Relaxed point defects in Y2AlSi (Amm2)

Each is one defect in a periodic cell, named by the atoms that it adds and removes. Nearby atoms may have rearranged, and its site needn't be the most stable one. Unless it was free, the lattice is the bulk crystal's, which may come from another functional.

One Y vacancy (Al12Si12Y23, net moment 1.1 μB), relaxed in r2SCAN:
47
Lattice="3.9867 -8.6531 0 0 4.3265 -10.8829 7.9734 4.3265 10.8829" pbc="T T T"
Al 4.069 -2.278 -8.589
Y 2.044 -0.061 -7.824
Y 4.002 -6.464 -5.454
Y 4.003 -2.203 -5.45
Y 3.971 6.465 -5.454
Y 3.971 2.204 -5.447
Si 2.001 0.01 -4.75
Si 5.971 -0.01 -4.743
Si 5.981 -4.325 -4.622
Al 3.986 0.002 -3.166
Al 7.969 -0.005 -3.169
Al 3.973 -4.33 -3.118
Al 4.002 4.336 -3.118
Y 1.987 -2.156 -2.377
Y 5.974 -2.154 -2.361
Y 1.998 2.162 -2.372
Y 5.987 2.153 -2.364
Y 5.99 6.502 -2.364
Y 3.977 -4.326 -0.001
Y 0.039 -0.006 -0.02
Y 3.95 0.01 -0.019
Y 7.972 -0.001 -0.021
Y 3.992 4.327 -0.004
Y 7.978 4.328 -0.013
Si 5.982 -6.428 0.651
Si 1.989 -2.219 0.651
Si 9.997 -2.159 0.74
Si 5.95 -2.144 0.737
Si 9.992 2.142 0.735
Si 5.953 2.161 0.741
Al 7.973 -2.172 2.268
Al 3.904 -2.044 2.295
Al 3.907 2.08 2.31
Al 7.974 2.176 2.267
Al 8.051 6.575 2.308
Y 5.927 -4.263 3.059
Y 6.057 0.006 3.072
Y 9.889 -0.001 3.07
Y 5.981 4.327 3.072
Y 7.972 -2.165 5.424
Y 7.974 2.164 5.425
Si 9.967 -4.326 6.15
Si 5.971 0.003 6.165
Si 9.975 -0.003 6.166
Al 7.97 -0.002 7.724
Al 7.977 4.334 7.713
Y 9.955 -2.179 8.516

One Al vacancy (Al11Si12Y24, net moment 1.4 μB), relaxed in r2SCAN:
47
Lattice="3.9867 -8.6531 0 0 4.3265 -10.8829 7.9734 4.3265 10.8829" pbc="T T T"
Al 3.985 -2.161 -8.57
Y 1.992 0 -7.793
Y 2.001 4.33 -7.794
Y 3.993 -6.408 -5.408
Y 3.981 -2.244 -5.41
Y 3.982 2.161 -5.444
Si 6.027 -4.324 -4.728
Si 1.993 0 -4.728
Si 5.975 -0.01 -4.708
Al 4.023 4.332 -3.166
Al 3.97 -0.043 -3.139
Al 7.973 0.001 -3.139
Y 1.99 -2.228 -2.38
Y 5.965 -2.233 -2.382
Y 5.968 2.145 -2.363
Y 1.996 2.228 -2.379
Y 5.992 6.509 -2.363
Y 3.987 -4.33 0.038
Y 0.009 0.011 -0.015
Y 3.975 -0.009 -0.021
Y 7.979 0 -0.013
Y 3.985 4.328 -0.012
Y 7.977 4.327 -0.007
Si 5.981 -6.485 0.728
Si 1.988 -2.168 0.729
Si 5.98 -2.17 0.718
Si 9.971 -2.16 0.731
Si 5.979 2.16 0.722
Si 9.968 2.168 0.73
Al 3.989 -2.167 2.297
Al 7.971 -2.166 2.29
Al 3.989 2.167 2.29
Al 7.973 2.167 2.292
Al 7.974 6.491 2.31
Y 5.979 -4.331 3.089
Y 5.98 0.002 3.059
Y 9.96 -0.001 3.09
Y 5.981 4.33 3.085
Y 7.973 -2.159 5.434
Y 3.988 2.16 5.432
Y 7.979 2.168 5.438
Si 9.971 -4.317 6.175
Si 5.981 0.001 6.175
Si 9.92 -0.002 6.156
Al 7.937 -0.005 7.719
Al 7.989 4.371 7.745
Y 9.98 -2.094 8.505

One Si vacancy (Al12Si11Y24, net moment 0.6 μB), relaxed in r2SCAN:
47
Lattice="3.9867 -8.6531 0 0 4.3265 -10.8829 7.9734 4.3265 10.8829" pbc="T T T"
Al 3.977 -2.163 -8.598
Y 1.99 4.331 -7.868
Y 1.994 0.009 -7.807
Y 3.929 -2.131 -5.464
Y 4.045 2.132 -5.463
Si 1.99 0.036 -4.726
Si 5.983 -0.038 -4.726
Al 4.007 -4.328 -3.17
Al 3.968 4.327 -3.168
Al 3.986 0.001 -3.147
Al 7.972 0.02 -3.146
Y 2.01 -2.174 -2.371
Y 5.965 2.172 -2.371
Y 5.964 6.478 -2.374
Y 5.98 -2.147 -2.337
Y 1.994 2.147 -2.333
Y 3.987 -4.327 -0.026
Y 3.994 -0.001 -0.021
Y 7.974 0 -0.017
Y 3.987 4.327 -0.025
Y 7.972 4.325 -0.017
Si 5.979 -6.498 0.724
Si 1.994 -2.16 0.72
Si 5.982 -2.164 0.719
Si 9.963 -2.166 0.716
Si 5.984 2.162 0.716
Si 9.962 2.164 0.713
Al 3.99 -2.161 2.287
Al 7.972 -2.165 2.291
Al 3.992 2.16 2.285
Al 7.976 2.163 2.291
Al 7.97 6.495 2.284
Y 5.978 -4.338 3.077
Y 5.972 -0.001 3.069
Y 9.977 0 3.07
Y 5.98 4.326 3.067
Y 7.971 -2.161 5.422
Y 11.908 -2.186 5.419
Y 4.039 2.187 5.419
Y 7.977 2.161 5.421
Si 5.97 -0.002 6.147
Si 9.977 0.001 6.148
Si 9.968 -4.328 6.161
Al 7.973 0 7.718
Al 7.975 4.308 7.737
Y 9.982 -2.151 8.509
Y 7.965 4.327 10.86
